Relaxed point defects in Ca6GeO8 (Fm-3m)

Each is one defect in a periodic cell, named by the atoms that it adds and removes. Nearby atoms may have rearranged, and its site needn't be the most stable one. Unless it was free, the lattice is the bulk crystal's, which may come from another functional.

Ge in place of one O atom (Ca36Ge7O47, charge -3, atomic moments summing to 0.5 μB), loosely relaxed in r2SCAN:
90
Lattice="9.3997 -4.6998 4.6998 9.3997 4.6998 -4.6998 4.6998 9.3997 4.6998" pbc="T T T"
Ge 9.414 4.711 -4.619
O 9.363 4.698 -2.531
O 7.006 2.343 -2.337
O 11.706 2.33 -2.327
Ca 7.022 4.688 -2.324
Ca 11.742 4.688 -2.276
O 11.718 7.053 -2.344
O 14.07 4.727 -1.77
Ge 4.268 -0.006 0.011
O 7.564 0.001 0
Ge 9.426 -0.004 0.003
O 11.379 0 0
O 9.405 1.986 0.006
Ca 6.969 2.302 -0.001
Ca 11.735 2.355 0.005
Ca 16.434 2.377 -0.017
O 14.071 2.718 0.038
O 4.674 2.93 0.018
O 6.686 4.74 0.005
O 16.063 4.709 0.04
Ca 16.392 7.027 -0.006
Ca 11.71 7.06 0.014
O 9.372 7.4 -0.043
O 11.373 9.389 -0.034
Ca 11.742 11.721 0.012
O 14.054 11.812 0.023
O 12.073 4.706 0.062
Ge 14.075 4.711 0.08
O 14.06 6.713 0.057
O 9.369 9.378 1.783
O 9.404 0.001 1.983
O 4.675 4.747 1.993
O 14.07 4.709 2.014
O 18.772 9.36 1.984
O 6.997 -2.341 2.342
O 11.709 -2.33 2.337
Ca 6.965 -0.01 2.298
Ca 4.651 2.319 2.312
O 7.005 2.333 2.344
Ca 9.364 2.319 2.326
O 16.413 2.348 2.344
Ca 18.773 2.348 2.329
Ca 14.077 2.35 2.347
Ca 7.008 4.691 2.342
Ca 16.434 4.698 2.341
O 7.019 7.046 2.349
Ca 16.436 9.392 2.341
Ca 11.737 -0.003 2.358
O 11.727 2.351 2.355
Ca 11.687 4.705 2.368
O 16.427 7.042 2.351
Ca 9.346 7.087 2.389
O 11.705 7.056 2.366
Ca 14.064 7.074 2.38
Ca 18.782 7.056 2.355
Ca 11.666 9.401 2.4
Ca 9.343 11.656 2.442
Ca 14.064 11.722 2.355
O 14.078 0.034 2.701
O 9.357 4.639 2.678
O 18.786 4.706 2.703
O 14.105 9.39 2.718
O 16.789 4.701 4.638
Ge 18.788 4.695 4.633
O 9.352 -2.438 4.707
Ca 11.718 -2.274 4.69
O 12.077 0.06 4.7
Ge 14.091 0.075 4.707
O 14.085 1.992 4.692
Ca 11.739 2.363 4.705
Ca 16.442 2.362 4.7
O 9.371 2.681 4.69
O 7.374 4.628 4.694
Ge 9.372 4.615 4.686
O 11.354 4.659 4.68
O 9.364 6.462 4.67
O 18.779 6.69 4.67
Ca 7.012 6.969 4.71
Ca 16.436 7.038 4.706
Ca 11.665 7.095 4.707
O 14.105 7.421 4.692
O 21.592 9.4 4.696
Ca 11.756 0.01 7.048
Ca 11.756 4.712 7.007
O 14.049 4.709 6.966
Ca 16.391 4.71 6.982
Ca 14.063 7.035 7.035
Ca 9.346 7.129 6.958
O 11.711 2.354 7.051
Ca 14.074 2.395 7.076

Ge in place of one Ca atom (Ca35Ge7O48, charge +2), loosely relaxed in r2SCAN:
90
Lattice="9.3997 -4.6998 4.6998 9.3997 4.6998 -4.6998 4.6998 9.3997 4.6998" pbc="T T T"
O 9.394 5.045 -2.546
Ge 9.4 7.044 -2.354
O 11.383 7.051 -2.358
Ca 9.394 2.324 -2.292
O 11.728 2.365 -2.34
Ca 14.096 2.354 -2.347
Ca 7.073 4.69 -2.311
Ca 11.718 4.696 -2.305
O 9.394 7.246 -0.345
O 11.314 9.342 -0.065
Ge 18.793 0.036 0.037
O 9.394 1.961 0.004
Ca 7.029 2.328 0.004
Ca 11.76 2.332 0.011
Ca 16.47 2.393 -0.004
O 4.661 2.714 0
O 14.127 2.72 0.014
O 6.644 4.681 0.01
O 12.144 4.68 0.011
Ge 14.096 4.696 -0.004
O 16.048 4.71 -0.02
O 14.062 6.672 -0.024
Ca 7.073 7.004 0.003
Ca 11.719 6.999 -0.002
O 1.908 0.057 0.051
O 16.879 0.05 0.056
O 14.093 12.216 0.102
O 9.393 9.289 1.873
O 9.395 0.003 1.96
O 4.661 4.69 1.977
O 14.127 4.675 1.972
O 18.797 9.392 1.973
Ca 9.395 -2.293 2.323
Ca 7.028 0.009 2.331
Ca 11.76 0.005 2.327
Ca 4.705 2.347 2.345
O 7.017 2.349 2.34
Ca 9.398 2.345 2.345
Ca 14.091 2.344 2.345
Ca 16.47 4.698 2.3
O 11.729 7.032 2.328
Ca 14.095 7.037 2.337
O 16.463 7.028 2.332
Ca 18.795 7.065 2.284
Ca 11.752 9.365 2.331
Ca 16.446 9.395 2.346
O 11.739 11.738 2.332
O 7.063 -2.341 2.365
O 11.779 2.342 2.352
O 16.813 2.344 2.351
Ca 7.029 4.685 2.363
Ca 11.76 4.683 2.358
Ca 9.397 6.984 2.365
O 7.041 7.059 2.355
O 18.795 4.355 2.547
O 4.661 0.015 2.72
O 14.129 0 2.715
O 9.394 4.687 2.73
O 14.094 9.399 2.717
O 16.875 4.635 4.641
Ge 18.794 4.647 4.648
O 18.799 6.572 4.589
Ca 11.716 -2.31 4.688
O 12.149 0.011 4.68
Ge 14.096 -0.004 4.695
O 14.128 1.978 4.689
Ca 7.028 2.359 4.681
Ca 11.76 2.362 4.688
O 9.395 2.73 4.687
O 7.428 4.71 4.701
Ge 9.395 4.698 4.697
O 11.361 4.701 4.709
O 9.394 6.674 4.692
Ca 11.746 7.045 4.695
Ca 16.44 7.032 4.665
Ca 21.144 7.043 4.696
Ca 7.053 7.057 4.726
O 14.098 7.416 4.698
O 12.128 9.389 4.68
Ge 14.095 9.393 4.692
O 16.062 9.38 4.689
O 9.395 -2.544 5.047
Ca 11.717 0.004 7.003
Ca 16.447 4.696 7.043
O 16.449 7.032 7.037
Ca 18.794 7.033 7.034
O 11.752 2.356 7.06
Ca 14.096 2.354 7.054
Ca 11.738 4.726 7.056
O 14.099 4.802 7.517

F in place of one O atom (Ca36FGe6O47, charge +1), loosely relaxed in r2SCAN:
90
Lattice="9.3997 -4.6998 4.6998 9.3997 4.6998 -4.6998 4.6998 9.3997 4.6998" pbc="T T T"
O 9.421 4.722 -2.717
O 7.054 2.353 -2.351
F 11.75 7.053 -2.353
Ca 9.403 2.345 -2.345
Ca 11.751 4.628 -2.347
Ca 7.045 4.699 -2.345
Ge 0.008 0.01 0.006
O 1.984 0.022 0.022
Ge 9.405 0 0
O 11.374 -0.001 0.002
O 16.843 0.008 0.01
O 9.402 1.969 0.002
Ca 7.059 2.345 -0.002
Ca 11.75 2.346 -0.001
Ca 16.442 2.353 -0.011
O 4.68 2.714 0.017
O 14.094 2.74 -0.008
Ge 4.694 4.692 0.003
O 6.655 4.69 0.007
O 12.121 4.721 -0.02
Ge 14.095 4.705 -0.005
O 16.056 4.706 -0.009
O 14.08 6.681 -0.021
Ca 7.046 7.042 -0.001
O 9.421 7.414 -0.024
Ge 9.407 9.392 -0.011
O 11.385 9.379 -0.022
Ca 11.757 11.758 0.003
O 14.109 12.146 0.01
Ca 11.751 7.049 0.071
O 9.401 -0.002 1.968
O 4.681 4.679 1.979
O 14.094 4.707 1.958
O 9.41 9.39 1.951
O 18.805 9.398 1.97
Ca 7.057 -0.003 2.345
Ca 11.747 0.002 2.346
Ca 4.776 2.347 2.348
O 11.752 2.348 2.346
O 7.05 2.351 2.35
Ca 14.095 2.351 2.348
O 16.444 2.351 2.346
Ca 18.725 2.351 2.348
Ca 16.442 4.708 2.345
O 7.052 7.049 2.343
O 16.453 7.048 2.348
O 11.751 7.05 2.347
Ca 7.059 9.391 2.343
Ca 9.411 11.743 2.342
O 16.454 11.751 2.343
O 7.055 -2.347 2.35
Ca 9.4 2.348 2.352
Ca 7.06 4.702 2.352
Ca 11.75 4.694 2.356
Ca 9.399 7.046 2.355
Ca 4.709 7.057 2.357
Ca 14.107 7.055 2.357
Ca 18.797 7.057 2.351
Ca 11.754 9.403 2.357
Ca 16.454 9.399 2.352
O 4.68 0.018 2.715
O 14.095 -0.009 2.739
O 9.402 4.699 2.732
O 18.82 4.679 2.713
O 14.104 9.402 2.731
Ca 11.75 -2.349 4.623
O 9.421 -2.714 4.72
O 12.116 -0.021 4.72
O 14.096 1.957 4.708
Ca 7.058 2.352 4.704
Ca 11.748 2.353 4.692
O 9.401 2.729 4.702
O 7.434 4.701 4.7
Ge 9.404 4.697 4.701
O 11.374 4.697 4.701
O 16.843 4.689 4.691
O 9.403 6.666 4.697
O 18.812 6.655 4.694
Ca 7.055 7.042 4.689
Ca 11.753 7.047 4.698
Ca 16.457 7.05 4.694
O 14.105 7.429 4.698
O 12.135 9.398 4.697
Ca 11.75 0.077 7.049
Ca 9.41 7.041 7.045
O 16.458 7.043 7.045
Ca 14.099 7.05 7.041
O 11.757 2.355 7.051
Ca 11.755 4.706 7.051
O 14.112 4.706 7.441

F in place of one O atom (Ca36FGe6O47, charge -1), loosely relaxed in r2SCAN:
90
Lattice="9.3997 -4.6998 4.6998 9.3997 4.6998 -4.6998 4.6998 9.3997 4.6998" pbc="T T T"
O 11.745 2.36 -2.361
O 9.374 4.708 -2.446
O 11.743 7.036 -2.359
O 7.031 2.348 -2.344
Ca 7.052 4.701 -2.323
Ca 11.743 4.698 -2.329
F 2.983 0.001 0.015
O 7.405 0 0.001
Ge 9.389 0.001 0
O 11.38 0.001 -0.002
O 16.85 0.002 0
Ge 18.773 0.032 0.033
O 9.391 1.955 0.005
Ca 11.731 2.35 -0.007
Ca 7.05 2.357 -0.002
Ca 16.455 2.378 0.001
O 4.697 2.744 -0.005
O 14.085 2.735 0.001
O 6.659 4.704 0.009
O 12.125 4.702 -0.005
Ge 14.092 4.703 0.005
O 16.05 4.715 0.01
O 14.082 6.68 0.003
Ca 11.723 7.049 -0.002
Ca 16.436 7.054 0.003
O 9.381 7.438 0.01
O 11.349 9.385 -0.002
Ca 11.768 11.717 -0.002
O 14.071 11.726 0.005
O 9.389 0.006 1.954
O 4.683 4.687 1.952
O 14.087 4.702 1.973
O 9.394 9.405 1.955
O 18.785 9.398 1.965
O 7.025 -2.344 2.347
Ca 4.687 2.338 2.337
O 11.736 2.348 2.345
Ca 14.089 2.341 2.342
Ca 11.732 4.699 2.343
Ca 14.089 7.05 2.348
Ca 11.748 9.403 2.343
Ca 16.432 9.402 2.346
Ca 14.085 11.749 2.333
O 11.742 -2.362 2.364
Ca 7.051 -0.003 2.354
Ca 11.728 -0.007 2.351
O 7.039 2.35 2.353
Ca 9.387 2.352 2.35
O 16.423 2.356 2.354
Ca 18.78 2.355 2.352
Ca 7.021 4.706 2.352
Ca 16.45 4.699 2.353
Ca 21.142 4.701 2.354
O 11.74 7.049 2.35
O 7.046 7.06 2.362
Ca 9.384 7.067 2.364
O 16.437 7.052 2.353
Ca 18.795 7.061 2.362
Ca 9.392 11.742 2.353
O 14.083 -0.005 2.723
O 9.38 4.697 2.717
O 18.789 4.712 2.746
O 14.091 9.393 2.749
O 4.7 0.002 2.755
O 9.369 -2.427 4.709
Ca 11.737 -2.328 4.701
O 12.115 -0.01 4.697
Ge 14.091 -0.002 4.696
O 14.088 1.948 4.687
Ca 11.753 2.349 4.702
Ca 16.434 2.352 4.703
O 9.388 2.722 4.696
O 7.43 4.7 4.696
Ge 9.393 4.694 4.695
O 11.346 4.69 4.678
O 16.819 4.704 4.706
Ge 18.788 4.703 4.703
O 9.397 6.646 4.696
O 18.784 6.674 4.705
Ca 7.02 7.028 4.697
Ca 11.75 7.042 4.702
Ca 16.429 7.048 4.706
O 14.089 7.449 4.691
O 11.725 2.345 7.043
Ca 11.77 4.698 7.014
O 14.067 4.702 7.003
Ca 16.414 4.697 7.027
Ca 14.084 7.031 7.048
Ca 9.391 7.052 7.04
Ca 14.084 2.363 7.062

F in place of one O atom (Ca36FGe6O47, atomic moments summing to 0.7 μB), loosely relaxed in r2SCAN:
90
Lattice="9.3997 -4.6998 4.6998 9.3997 4.6998 -4.6998 4.6998 9.3997 4.6998" pbc="T T T"
O 9.393 4.7 -2.655
O 7.04 2.351 -2.351
O 11.743 7.037 -2.363
Ca 7.031 4.702 -2.324
Ca 11.761 4.7 -2.317
F 2.747 -0.004 0.002
Ge 9.393 0 0
Ge 18.652 0.002 0
O 9.397 1.963 0.001
Ca 7.049 2.347 0.001
Ca 11.743 2.345 -0.003
Ca 16.432 2.38 -0.001
O 4.699 2.742 -0.001
O 14.09 2.736 -0.001
O 6.665 4.701 0.004
O 12.122 4.701 -0.005
Ge 14.095 4.705 0.004
O 16.06 4.708 0.005
O 14.091 6.673 0.001
Ca 11.741 7.053 -0.001
Ca 16.442 7.051 0
O 9.392 7.432 0.001
O 11.362 9.392 -0.003
Ca 11.731 11.72 -0.002
O 14.092 12.048 -0.002
O 9.396 0.001 1.962
O 4.692 4.695 1.962
O 14.092 4.701 1.969
O 9.399 9.399 1.956
O 18.79 9.397 1.963
O 7.038 -2.35 2.349
Ca 7.05 0.002 2.349
Ca 11.741 -0.001 2.344
Ca 4.694 2.344 2.346
Ca 9.388 2.349 2.349
O 11.738 2.348 2.345
Ca 14.085 2.35 2.347
Ca 18.786 2.349 2.349
O 16.433 2.351 2.348
Ca 7.041 4.699 2.343
Ca 11.742 4.699 2.346
O 11.741 7.049 2.348
Ca 14.089 7.049 2.349
Ca 18.786 7.05 2.349
Ca 14.092 11.749 2.348
O 16.444 11.761 2.335
O 7.04 2.35 2.35
Ca 16.446 4.702 2.354
Ca 21.145 4.7 2.352
O 7.044 7.06 2.36
Ca 9.394 7.052 2.353
O 16.439 7.052 2.351
Ca 11.749 9.399 2.35
Ca 16.443 9.399 2.352
Ca 9.393 11.744 2.354
O 4.7 0 2.745
O 14.09 -0.002 2.73
O 9.391 4.697 2.726
O 18.793 4.701 2.737
O 14.097 9.397 2.737
O 9.392 -2.651 4.7
Ca 11.759 -2.321 4.7
O 12.117 -0.008 4.699
Ge 14.094 0.001 4.699
O 14.093 1.961 4.696
Ca 11.746 2.344 4.696
Ca 16.445 2.346 4.698
O 9.392 2.727 4.697
O 7.423 4.702 4.695
Ge 9.396 4.693 4.694
O 11.36 4.693 4.689
O 16.816 4.7 4.706
Ge 18.792 4.697 4.697
O 9.4 6.652 4.696
O 18.789 6.666 4.701
Ca 7.059 7.015 4.696
Ca 11.749 7.049 4.697
Ca 16.441 7.054 4.698
O 14.095 7.437 4.696
O 12.12 9.399 4.699
O 16.071 9.399 4.698
O 21.467 9.399 4.697
O 11.735 2.35 7.047
Ca 14.089 2.349 7.05
Ca 11.732 4.7 7.016
Ca 16.457 4.696 7.018
Ca 14.09 7.048 7.049
Ca 9.394 7.052 7.044
O 16.442 7.036 7.061
O 14.092 4.698 7.345

O in place of one Ca atom (Ca35Ge6O49, charge -3, atomic moments summing to 0.9 μB), relaxed in r2SCAN:
90
Lattice="9.3997 -4.6998 4.6998 9.3997 4.6998 -4.6998 4.6998 9.3997 4.6998" pbc="T T T"
O 9.398 4.521 -2.809
Ca 7.146 4.749 -2.351
O 7.068 2.321 -2.31
Ca 4.683 2.363 -2.252
Ca 14.123 2.359 -2.284
Ca 11.643 4.76 -2.349
O 11.877 7.019 -2.322
Ca 7.146 7.049 -0.054
Ca 11.644 7.046 -0.062
O 7.435 -0.018 0.018
O 9.407 1.948 0.011
Ca 7.057 2.351 0.01
Ca 11.75 2.352 0.01
O 4.725 2.728 0.03
O 14.081 2.723 0.011
Ge 4.72 4.683 0.014
O 6.723 4.683 0.015
O 12.091 4.687 0.01
Ge 14.086 4.685 0.012
O 16.007 4.713 -0.017
O 14.082 6.664 0.013
Ca 16.448 7.016 0.025
Ca 11.725 11.701 0.017
O 14.103 12.008 -0.036
Ge 14.094 13.973 -0.018
Ca 16.735 2.436 0.134
Ge 9.396 9.416 0.124
O 11.388 9.401 0.076
O 9.399 7.508 0.177
O 18.791 3.895 0.799
O 9.406 -0.03 1.949
O 4.723 4.668 1.97
O 14.08 4.686 1.972
O 18.799 9.424 1.991
O 9.403 9.434 2.09
Ca 4.689 2.347 2.349
Ca 16.745 4.558 2.257
Ca 20.862 4.567 2.258
Ca 7.056 4.686 2.346
Ca 11.749 4.687 2.345
Ca 4.684 6.951 2.335
Ca 14.124 6.98 2.339
Ca 14.097 11.693 2.337
O 7.065 -2.357 2.357
O 11.723 -2.354 2.38
Ca 7.049 -0.03 2.381
Ca 11.769 -0.038 2.373
O 7.084 2.325 2.371
Ca 9.411 2.316 2.381
O 11.732 2.33 2.367
Ca 14.118 2.348 2.352
O 16.323 2.32 2.376
O 7.069 7.008 2.375
O 11.756 7.024 2.377
O 16.467 7.038 2.353
Ca 9.399 7.061 2.404
Ca 18.809 7.123 2.419
Ca 7.026 9.381 2.397
Ca 11.759 9.375 2.368
Ca 16.447 9.38 2.361
O 16.455 11.719 2.372
O 4.681 -0.016 2.733
O 14.124 -0.01 2.745
O 9.406 4.686 2.749
O 14.109 9.363 2.742
O 18.801 4.967 2.991
O 9.394 -2.994 4.429
O 12.192 0.014 4.684
O 14.124 1.953 4.708
Ca 11.768 2.324 4.734
O 9.405 2.747 4.727
O 7.435 4.68 4.715
Ge 9.41 4.692 4.722
O 11.376 4.693 4.713
O 9.409 6.655 4.734
Ca 7.058 7.031 4.721
Ca 11.747 7.036 4.715
Ca 16.471 7.001 4.711
O 14.1 7.403 4.673
O 6.685 9.324 4.697
O 21.512 9.322 4.685
Ge 14.11 9.373 4.704
O 16.076 9.384 4.705
Ca 11.452 -2.256 4.834
O 16.816 4.712 4.774
O 18.792 6.788 4.858
Ca 14.108 6.978 6.973
O 11.725 2.318 7.052
Ca 11.772 4.685 7.095
O 14.092 4.54 7.308

O in place of one Ge atom (Ca36Ge5O49, charge -6), loosely relaxed in r2SCAN:
90
Lattice="9.3997 -4.6998 4.6998 9.3997 4.6998 -4.6998 4.6998 9.3997 4.6998" pbc="T T T"
O 9.25 5.451 -3.455
Ca 11.174 4.734 -2.533
O 11.75 7.099 -2.362
Ca 14.076 2.388 -2.306
Ca 7.551 4.685 -2.327
O 9.513 3.984 -1.174
Ca 7.199 2.45 -0.062
Ca 11.456 2.616 -0.148
Ca 11.719 7.035 -0.07
O 9.361 1.717 0.035
O 4.748 2.746 -0.035
O 13.997 2.778 -0.033
O 6.651 4.734 0.001
Ge 14.095 4.688 -0.045
O 16.017 4.742 0.026
O 12.191 4.795 0.013
O 14.104 6.74 -0.031
O 9.394 7.485 -0.041
O 11.358 9.401 -0.013
O 14.119 11.532 -0.035
Ca 16.824 2.047 0.05
O 9.403 -0.08 1.917
O 4.714 4.681 1.941
O 9.411 9.397 1.937
O 18.785 9.402 1.902
O 14.095 4.695 2.005
Ca 4.669 2.222 2.221
Ca 14.139 2.22 2.174
Ca 18.82 2.642 2.182
Ca 14.143 -2.284 2.343
O 7.074 2.331 2.329
Ca 9.394 2.299 2.346
O 11.71 2.351 2.303
Ca 2.428 4.732 2.342
Ca 6.991 4.709 2.35
Ca 11.769 4.678 2.325
Ca 16.432 4.691 2.296
O 7.075 7.031 2.305
O 11.732 7.022 2.328
Ca 14.089 7.015 2.302
O 16.451 7.05 2.326
Ca 9.376 7.056 2.322
Ca 11.724 9.377 2.341
Ca 16.459 9.397 2.343
Ca 14.095 11.569 2.261
O 11.768 11.681 2.336
O 16.45 11.686 2.293
Ca 7.128 -0.083 2.438
Ca 11.701 -0.027 2.359
O 16.443 2.404 2.36
Ca 18.836 7.116 2.386
Ca 7.013 9.409 2.405
O 4.78 -0.002 2.735
O 14.06 -0.008 2.735
O 9.392 4.67 2.685
O 18.812 4.852 2.738
O 14.087 9.285 2.711
O 9.46 -1.649 4.497
O 11.345 4.667 4.645
O 9.413 6.628 4.649
O 20.845 9.32 4.612
O 7.274 9.387 4.643
Ca 11.609 -2.418 4.673
O 12.175 0.019 4.699
Ge 14.113 0.002 4.664
O 14.11 1.975 4.654
Ca 7.031 2.355 4.674
Ca 11.818 2.356 4.677
Ca 16.426 2.368 4.657
O 9.406 2.695 4.681
O 7.453 4.668 4.664
Ge 9.394 4.689 4.667
O 16.843 4.706 4.666
Ge 18.802 4.736 4.692
O 18.787 6.672 4.718
Ca 11.742 6.997 4.713
Ca 16.447 7.004 4.701
Ca 7.02 7.131 4.684
Ca 21.211 7.134 4.699
O 14.091 7.359 4.664
O 12.069 9.306 4.689
Ge 14.092 9.283 4.697
O 16.089 9.322 4.665
O 14.099 4.706 6.883
O 11.754 2.34 6.999
O 11.745 7.016 7.029
O 16.483 7.051 7.002
Ca 14.114 2.432 7.098
Ca 11.791 4.69 7.082
Ca 14.119 6.995 7.073

One interstitial F atom (Ca36FGe6O48, charge -1), loosely relaxed in r2SCAN:
91
Lattice="9.3997 -4.6998 4.6998 9.3997 4.6998 -4.6998 4.6998 9.3997 4.6998" pbc="T T T"
O 9.468 4.766 -2.908
Ca 11.751 4.709 -2.369
O 11.746 7.051 -2.355
Ca 4.718 2.365 -2.334
O 11.744 2.359 -2.346
Ca 9.392 2.466 -2.236
Ca 7.166 4.692 -2.236
F 8.749 4.049 -0.65
Ca 11.753 2.329 -0.001
Ca 16.453 2.324 -0.007
Ca 7.165 2.464 -0.009
O 4.686 2.729 0.004
O 14.102 2.721 -0.008
O 12.147 4.69 -0.011
Ge 14.101 4.691 -0.009
O 16.064 4.691 -0.009
O 14.1 6.664 -0.011
Ca 11.747 7.043 -0.007
O 9.398 7.441 -0.009
Ge 9.406 9.396 -0.003
O 11.37 9.394 -0.003
Ca 11.767 11.763 0.015
O 14.103 12.13 -0.015
O 9.47 1.792 0.06
O 6.493 4.769 0.067
O 9.403 -0.062 2.009
O 4.638 4.703 2.019
O 14.099 4.689 1.964
O 9.403 9.395 1.961
O 18.789 9.397 1.961
Ca 7.053 0.001 2.325
Ca 11.747 -0.014 2.333
Ca 9.399 2.332 2.341
O 11.743 2.348 2.342
Ca 18.802 2.346 2.333
Ca 4.702 2.351 2.321
O 7.056 2.358 2.341
Ca 7.031 4.708 2.347
Ca 11.744 4.694 2.336
Ca 16.448 4.689 2.34
O 7.048 7.048 2.342
Ca 9.397 7.044 2.339
O 11.746 7.04 2.34
Ca 14.096 7.039 2.334
O 16.444 7.039 2.336
Ca 7.066 9.399 2.335
Ca 16.422 9.403 2.344
O 11.739 11.736 2.337
Ca 14.103 2.322 2.35
O 16.455 2.343 2.351
Ca 21.133 4.708 2.359
Ca 18.792 7.051 2.351
Ca 11.766 9.413 2.36
O 4.702 -0.006 2.72
O 14.085 0.005 2.725
O 9.39 4.693 2.743
O 18.793 4.7 2.718
O 14.105 9.378 2.722
O 9.404 -2.683 4.639
O 6.72 9.4 4.639
Ca 11.746 -2.361 4.682
O 12.104 0.003 4.7
Ge 14.042 0.012 4.707
O 14.038 2.025 4.701
Ca 7.044 2.343 4.688
Ca 16.437 2.347 4.698
Ca 11.729 2.355 4.695
O 9.385 2.724 4.697
O 7.42 4.697 4.695
Ge 9.387 4.699 4.694
O 11.36 4.699 4.694
O 16.828 4.69 4.688
O 9.387 6.668 4.694
O 18.804 6.658 4.696
Ca 11.735 7.045 4.688
Ca 16.464 7.028 4.693
Ca 7.021 7.053 4.698
O 14.1 7.399 4.685
Ge 14.111 9.342 4.704
O 16.123 9.333 4.694
O 12.127 9.378 4.7
O 21.522 9.403 4.681
Ca 14.085 2.339 7.043
O 11.732 2.36 7.049
Ca 11.737 4.702 7.045
Ca 9.392 7.045 7.043
O 11.736 7.045 7.034
Ca 14.097 7.036 7.036
O 16.458 7.041 7.036
O 14.101 4.693 7.401
Ge 14.108 4.711 9.341
